Relaxed structures: Bi2Te2S on HfS2

In the stack, the two sheets are strained by up to about 3% to share a cell.

The stack (Bi6Hf4S11Te6), relaxed in r2SCAN+rVV10:
27
Lattice="7.3031 0 0 -3.6516 6.3247 0 0 0 27.4234" pbc="T T F"
S -0.001 2.109 7.009
S 3.652 2.107 7.011
S -1.824 5.271 7.011
S 1.825 5.271 7.01
Hf 0 0.001 8.438
Hf -1.824 3.162 8.437
Hf 1.825 3.162 8.437
Hf 0 6.324 8.436
S 1.822 1.057 9.863
S 5.476 1.052 9.867
S 0.001 4.217 9.872
S 3.656 4.216 9.856
Te 2.748 0.166 13.362
Te -0.904 2.281 13.36
Te 2.738 4.388 13.366
Bi 0.31 0.171 15.154
Bi 3.962 2.277 15.154
Bi 0.31 4.387 15.153
S 5.18 0.172 16.899
S 1.528 2.277 16.897
S -2.127 4.387 16.899
Bi 2.744 0.17 18.645
Bi -0.908 2.278 18.645
Bi 2.745 4.386 18.646
Te 0.31 0.17 20.433
Te 3.962 2.278 20.433
Te 0.31 4.386 20.433
